Relaxed structures from a DFT study of one H2O molecule on free-standing monolayer 1H-MoS2 with two S vacancies, one in each face and as close as they can be

They can include metastable forms, forms that only their symmetry keeps from distorting, and reference structures, such as a clean host or a free molecule. Many lattices were held, and may come from another functional. Learned potentials proposed many of the starting structures, and made any amorphous part.

A sheet (2 H, 27 Mo, 1 O and 52 S atoms), relaxed in r2SCAN+rVV10:
82
Lattice="14.2902 8.2505 0 -14.2902 8.2505 0 0 0 17" pbc="T T F"
S -1.543 2.634 5.854
S 1.538 2.633 5.854
S -4.755 2.744 5.853
S 4.748 2.744 5.852
S -9.564 5.521 5.856
S -6.362 5.504 5.854
S -3.169 5.469 5.853
S -0.002 5.462 5.857
S 3.162 5.47 5.853
S 6.354 5.504 5.854
S 9.556 5.519 5.856
S -1.59 8.243 5.854
S 1.584 8.244 5.854
S -11.243 8.269 5.853
S -7.975 8.257 5.852
S -4.767 8.25 5.856
S 4.76 8.252 5.855
S 7.968 8.259 5.853
S 11.236 8.268 5.854
S -6.349 11.005 5.854
S -3.157 11.025 5.853
S -0.004 11.014 5.852
S 3.15 11.027 5.852
S 6.341 11.007 5.854
S -1.514 13.85 5.855
S 1.507 13.852 5.852
Mo 1.417 0.819 7.407
Mo -3.159 3.624 7.409
Mo -0.001 3.603 7.409
Mo 3.152 3.624 7.409
Mo -6.353 3.667 7.41
Mo 6.345 3.666 7.409
Mo -7.962 6.425 7.409
Mo -4.761 6.406 7.409
Mo -1.587 6.396 7.409
Mo 1.582 6.397 7.409
Mo 4.754 6.407 7.409
Mo 7.955 6.425 7.408
Mo 11.166 6.449 7.409
Mo -11.174 6.452 7.409
Mo 12.87 9.068 7.404
Mo -9.579 9.171 7.408
Mo -6.367 9.168 7.409
Mo -3.173 9.178 7.409
Mo -0.003 9.17 7.409
Mo 3.166 9.179 7.408
Mo 6.36 9.169 7.409
Mo 9.571 9.172 7.409
Mo -4.751 11.931 7.409
Mo 4.743 11.932 7.409
Mo -1.564 11.956 7.41
Mo 1.557 11.959 7.408
Mo -0.003 14.864 7.405
S -1.541 2.631 8.962
S 1.538 2.63 8.964
S -4.755 2.744 8.966
S 4.748 2.743 8.966
S -9.564 5.521 8.962
S -6.362 5.505 8.964
S -3.169 5.469 8.965
S -0.002 5.462 8.962
S 3.163 5.47 8.965
S 6.354 5.505 8.964
S 9.556 5.519 8.961
S -1.591 8.243 8.964
S 1.584 8.244 8.964
S -11.244 8.271 8.963
S -7.976 8.258 8.965
S -4.767 8.251 8.962
S 4.76 8.252 8.962
S 7.967 8.258 8.964
S 11.239 8.268 8.962
S -6.349 11.005 8.964
S -3.158 11.024 8.965
S -0.003 11.015 8.966
S 3.15 11.027 8.964
S 6.341 11.006 8.964
S -1.513 13.852 8.962
S 1.505 13.854 8.963
O -14.188 8.252 10.97
H -0.461 0.767 11.144
H -0.459 15.737 11.148

A sheet (2 H, 27 Mo, 1 O and 52 S atoms, net moment 2 μB), relaxed in r2SCAN+rVV10:
82
Lattice="14.2902 8.2505 0 -14.2902 8.2505 0 0 0 17" pbc="T T F"
S -4.749 2.742 6.609
S -1.563 2.677 6.621
S 1.563 2.675 6.621
S 4.748 2.741 6.607
S -9.546 5.511 6.604
S -6.354 5.499 6.598
S -3.167 5.478 6.602
S 0 5.477 6.604
S 3.167 5.477 6.601
S 6.354 5.498 6.596
S 9.547 5.512 6.603
S -1.585 8.25 6.597
S 1.585 8.249 6.596
S -11.19 8.264 6.62
S -7.963 8.254 6.602
S -4.763 8.251 6.596
S 4.763 8.25 6.596
S 7.963 8.255 6.602
S 11.19 8.266 6.621
S -6.351 11.004 6.596
S -3.16 11.02 6.601
S 0 11.019 6.607
S 3.161 11.019 6.601
S 6.352 11.003 6.598
S -1.536 13.81 6.62
S 1.538 13.809 6.621
H 0.004 0.013 7.24
Mo -1.543 0.891 8.213
Mo -3.159 3.646 8.171
Mo 0 3.639 8.17
Mo 3.159 3.645 8.169
Mo -6.348 3.665 8.159
Mo 6.347 3.665 8.157
Mo -11.137 6.431 8.17
Mo -7.946 6.419 8.157
Mo -4.76 6.412 8.153
Mo -1.585 6.41 8.157
Mo 1.585 6.409 8.156
Mo 4.76 6.41 8.152
Mo 7.947 6.419 8.156
Mo 11.139 6.432 8.169
Mo -12.747 9.139 8.212
Mo -9.554 9.163 8.17
Mo -6.358 9.168 8.152
Mo -3.172 9.174 8.152
Mo 0 9.172 8.157
Mo 3.172 9.173 8.152
Mo 6.358 9.167 8.153
Mo 9.553 9.163 8.171
Mo -4.758 11.924 8.156
Mo -1.578 11.943 8.169
Mo 1.578 11.943 8.169
Mo 4.758 11.923 8.157
Mo 0.001 14.719 8.212
O 0 -0.001 9.435
S -4.76 2.748 9.722
S -1.572 2.731 9.748
S 1.572 2.729 9.747
S 4.76 2.748 9.72
S -9.533 5.504 9.717
S -6.352 5.502 9.713
S -3.172 5.494 9.715
S 0 5.492 9.717
S 3.172 5.493 9.714
S 6.352 5.501 9.712
S 9.534 5.505 9.716
S -11.139 8.246 9.747
S 1.589 8.25 9.712
S 11.139 8.246 9.748
S -7.946 8.252 9.715
S -4.763 8.252 9.708
S -1.589 8.251 9.712
S 4.763 8.25 9.708
S 7.946 8.251 9.715
S -6.35 11 9.711
S -3.171 11.007 9.714
S 0 11.005 9.72
S 3.171 11.006 9.714
S 6.349 10.999 9.713
S -1.578 13.775 9.747
S 1.579 13.774 9.747
H 0.001 -0.001 10.404

A sheet (2 H, 27 Mo, 1 O and 52 S atoms), relaxed in r2SCAN+rVV10:
82
Lattice="14.2902 8.2505 0 -14.2902 8.2505 0 0 0 17" pbc="T T F"
S -1.547 2.636 5.887
S 1.535 2.638 5.886
S -4.756 2.747 5.885
S 4.747 2.747 5.886
S -9.563 5.521 5.888
S -6.362 5.506 5.887
S -3.17 5.472 5.886
S -0.005 5.466 5.889
S 3.162 5.471 5.886
S 6.354 5.506 5.887
S 9.555 5.523 5.889
S -1.591 8.246 5.886
S 1.583 8.246 5.887
S -11.242 8.27 5.884
S -7.975 8.26 5.886
S -4.768 8.254 5.888
S 4.759 8.252 5.889
S 7.967 8.26 5.886
S 11.235 8.272 5.885
S -6.35 11.009 5.887
S -3.158 11.029 5.884
S -0.004 11.017 5.884
S 3.15 11.027 5.886
S 6.342 11.008 5.887
S -1.516 13.855 5.884
S 1.507 13.852 5.886
Mo -1.425 0.822 7.439
Mo 1.413 0.821 7.434
Mo -3.159 3.627 7.443
Mo -0.006 3.605 7.441
Mo 3.151 3.626 7.443
Mo -6.353 3.668 7.443
Mo 6.345 3.669 7.443
Mo -7.962 6.427 7.442
Mo -4.762 6.41 7.442
Mo -1.589 6.4 7.441
Mo 1.58 6.399 7.442
Mo 4.753 6.409 7.443
Mo 7.955 6.427 7.442
Mo -11.173 6.451 7.44
Mo 11.167 6.454 7.441
Mo -9.579 9.174 7.442
Mo -6.368 9.171 7.442
Mo -3.173 9.182 7.44
Mo -0.004 9.173 7.441
Mo 3.165 9.18 7.442
Mo 6.359 9.17 7.442
Mo 9.571 9.173 7.441
Mo -4.751 11.934 7.441
Mo 4.743 11.933 7.442
Mo -1.564 11.961 7.44
Mo 1.556 11.959 7.442
Mo -0.005 14.866 7.436
S -1.546 2.633 8.997
S 1.532 2.633 8.995
S -4.756 2.745 8.999
S 4.748 2.746 8.999
S -9.564 5.522 8.994
S -6.362 5.507 8.997
S -3.17 5.473 8.998
S -0.005 5.465 8.994
S 3.161 5.471 8.998
S 6.354 5.507 8.998
S 9.558 5.523 8.994
S -1.592 8.247 8.996
S 1.583 8.245 8.997
S -11.248 8.27 8.994
S -7.975 8.261 8.997
S -4.767 8.255 8.994
S 4.759 8.253 8.995
S 7.968 8.26 8.998
S 11.237 8.273 8.996
S -6.348 11.008 8.997
S -3.157 11.029 8.996
S -0.005 11.018 8.998
S 3.15 11.027 8.998
S 6.341 11.007 8.998
S -1.513 13.856 8.994
S 1.505 13.855 8.994
H 0.427 0.768 11.021
O 14.135 8.249 11.044
H 0.44 15.743 11.116

A sheet (2 H, 27 Mo, 1 O and 52 S atoms), relaxed in r2SCAN+rVV10:
82
Lattice="14.2902 8.2505 0 -14.2902 8.2505 0 0 0 17" pbc="T T F"
S -1.531 2.64 5.563
S 1.549 2.64 5.565
S -4.742 2.751 5.56
S 4.761 2.752 5.563
S -9.55 5.528 5.565
S -6.348 5.512 5.561
S -3.155 5.477 5.561
S 0.009 5.47 5.567
S 3.174 5.477 5.564
S 6.367 5.511 5.565
S 9.568 5.528 5.567
S -11.23 8.278 5.564
S -7.961 8.267 5.562
S -4.753 8.26 5.565
S -1.577 8.252 5.564
S 1.595 8.251 5.565
S 4.771 8.258 5.566
S 7.979 8.264 5.561
S 11.248 8.277 5.562
S -6.336 11.014 5.565
S -3.144 11.035 5.563
S 0.01 11.024 5.563
S 3.162 11.033 5.563
S 6.354 11.013 5.562
S -1.503 13.86 5.561
S 1.521 13.858 5.564
Mo -1.412 0.826 7.117
Mo 1.428 0.826 7.117
Mo -3.145 3.631 7.117
Mo 0.009 3.609 7.12
Mo 3.163 3.631 7.119
Mo -6.339 3.674 7.116
Mo 6.358 3.674 7.12
Mo -7.948 6.433 7.117
Mo -4.747 6.415 7.117
Mo -1.575 6.405 7.118
Mo 1.593 6.404 7.12
Mo 4.766 6.414 7.12
Mo 7.967 6.433 7.119
Mo -11.159 6.459 7.118
Mo 11.179 6.459 7.118
Mo -9.565 9.179 7.119
Mo -6.354 9.176 7.119
Mo -3.159 9.187 7.119
Mo 0.009 9.179 7.12
Mo 3.178 9.186 7.12
Mo 6.373 9.175 7.118
Mo 9.583 9.179 7.117
Mo -4.738 11.94 7.12
Mo 4.757 11.939 7.118
Mo -1.551 11.967 7.118
Mo 1.57 11.965 7.12
Mo 0.008 14.872 7.112
S -1.534 2.638 8.673
S 1.549 2.638 8.673
S -4.742 2.751 8.673
S 4.76 2.751 8.677
S -9.548 5.528 8.669
S -6.347 5.511 8.671
S -3.157 5.477 8.673
S 0.008 5.469 8.672
S 3.174 5.477 8.676
S 6.367 5.512 8.675
S 9.569 5.529 8.672
S -11.231 8.278 8.673
S -7.961 8.265 8.674
S -4.753 8.258 8.671
S -1.578 8.251 8.674
S 1.597 8.251 8.675
S 4.773 8.259 8.672
S 7.981 8.266 8.674
S 11.248 8.279 8.673
S -6.336 11.013 8.675
S -3.144 11.035 8.675
S 0.008 11.024 8.676
S 3.164 11.034 8.675
S 6.355 11.013 8.672
S -1.501 13.863 8.672
S 1.519 13.864 8.673
O -0.048 0.093 10.578
H 0.329 15.704 10.61
H 0.148 0.48 11.44
